Relaxed structures: P4/nmm PaAs2(001) on P63/mmc Ru(10-10)

3 cells of PaAs2(001) on 4 of Ru(10-10), with [110] along [1-210]; the film is strained by +0.6% and −4.5% in the plane and +1.9% along its normal. The learned potential PET-MAD placed the film on the substrate, for up to three pairs of terminations. DFT then relaxed up to 6 Å on each side of the interface, with the rest of the substrate held and the rest of the film rigid, and the same atoms of each slab alone.

The interface (24 As, 12 Pa and 40 Ru atoms), relaxed in r2SCAN+rVV10:
76
Lattice="-5.3983 0 0 -2.6992 -8.5338 0 0 0 40.32" pbc="T T F"
Ru -5.397 -5.338 7.133
Ru -2.698 -5.338 7.133
Ru -5.397 -1.071 7.133
Ru -2.698 -1.071 7.133
Ru -6.746 -7.471 7.795
Ru -4.047 -7.471 7.795
Ru -4.047 -3.204 7.795
Ru -1.348 -3.204 7.795
Ru -6.749 -5.335 9.319
Ru -4.05 -5.335 9.319
Ru -4.05 -1.068 9.319
Ru -1.35 -1.068 9.319
Ru -5.399 -7.469 10.088
Ru -2.699 -7.469 10.088
Ru -5.399 -3.202 10.088
Ru -2.699 -3.202 10.088
Ru -5.399 -5.334 11.673
Ru -2.7 -5.334 11.673
Ru -5.399 -1.067 11.673
Ru -2.7 -1.067 11.673
Ru -6.751 -7.479 12.444
Ru -4.047 -7.479 12.443
Ru -4.046 -3.191 12.443
Ru -1.353 -3.193 12.441
Ru -6.756 -5.339 13.988
Ru -4.038 -5.341 13.988
Ru -4.043 -1.067 14.059
Ru -1.355 -1.069 14.053
Ru -2.699 -3.207 14.727
Ru -5.398 -7.469 14.791
Ru -2.699 -7.468 14.762
Ru -5.397 -3.192 14.78
Ru -5.397 -5.326 16.182
Ru -2.7 -5.326 16.267
Ru -2.696 -1.104 16.318
Ru -5.401 -1.054 16.369
Ru -6.718 -7.412 17.133
Ru -4.078 -7.416 17.132
Ru -4.073 -3.268 17.12
Ru -1.323 -3.265 17.116
As -5.394 -5.543 18.541
As -2.697 -8.517 18.864
As -2.695 -2.598 19.024
Pa -2.695 -5.511 19.42
Pa -5.396 -8.359 19.623
Pa -5.395 -2.736 19.642
As -6.766 -6.892 21.84
As -4.024 -6.892 21.843
As -4.023 -4.198 21.859
As -1.367 -4.199 21.859
As -4.048 -1.259 21.911
As -1.345 -1.258 21.91
Pa -2.696 -8.383 24.147
Pa -5.396 -5.539 24.147
Pa -2.696 -2.694 24.147
As -5.393 -8.381 24.895
As -2.694 -5.537 24.895
As -5.393 -2.692 24.895
As -2.695 -8.382 27.104
As -5.394 -5.538 27.104
As -2.695 -2.693 27.104
Pa -5.395 -8.386 27.851
Pa -2.696 -5.541 27.851
Pa -5.395 -2.696 27.851
As -6.749 -6.975 30.144
As -4.05 -6.967 30.142
As -4.05 -4.13 30.144
As -1.351 -4.122 30.142
As -4.05 -1.278 30.142
As -1.351 -1.286 30.144
Pa -2.701 -8.382 32.425
Pa -5.4 -5.538 32.425
Pa -2.701 -2.693 32.425
As -5.4 -8.38 33.242
As -2.701 -5.535 33.242
As -5.4 -2.691 33.242

The strained slab of P4/nmm PaAs2(001) alone (24 As and 12 Pa atoms), relaxed in r2SCAN+rVV10:
36
Lattice="-5.3983 0 0 -2.6992 -8.5338 0 0 0 28" pbc="T T F"
As -2.685 -8.456 6.764
As -5.384 -5.611 6.764
As -2.685 -2.767 6.764
Pa -5.385 -8.457 7.624
Pa -2.685 -5.612 7.624
Pa -5.385 -2.767 7.625
As -6.733 -7.034 9.864
As -4.034 -7.033 9.866
As -4.035 -4.189 9.864
As -1.335 -4.189 9.866
As -4.034 -1.344 9.866
As -1.335 -1.345 9.864
Pa -2.685 -8.456 12.148
Pa -5.384 -5.612 12.148
Pa -2.685 -2.767 12.148
As -5.382 -8.454 12.896
As -2.683 -5.61 12.896
As -5.382 -2.765 12.896
As -2.684 -8.455 15.105
As -5.383 -5.611 15.105
As -2.684 -2.766 15.105
Pa -5.384 -8.458 15.852
Pa -2.685 -5.614 15.852
Pa -5.384 -2.769 15.852
As -6.738 -7.048 18.144
As -4.039 -7.04 18.143
As -4.039 -4.203 18.144
As -1.34 -4.195 18.143
As -4.039 -1.351 18.143
As -1.34 -1.359 18.144
Pa -2.689 -8.455 20.426
Pa -5.388 -5.611 20.426
Pa -2.689 -2.766 20.426
As -5.389 -8.453 21.242
As -2.689 -5.608 21.242
As -5.389 -2.764 21.242
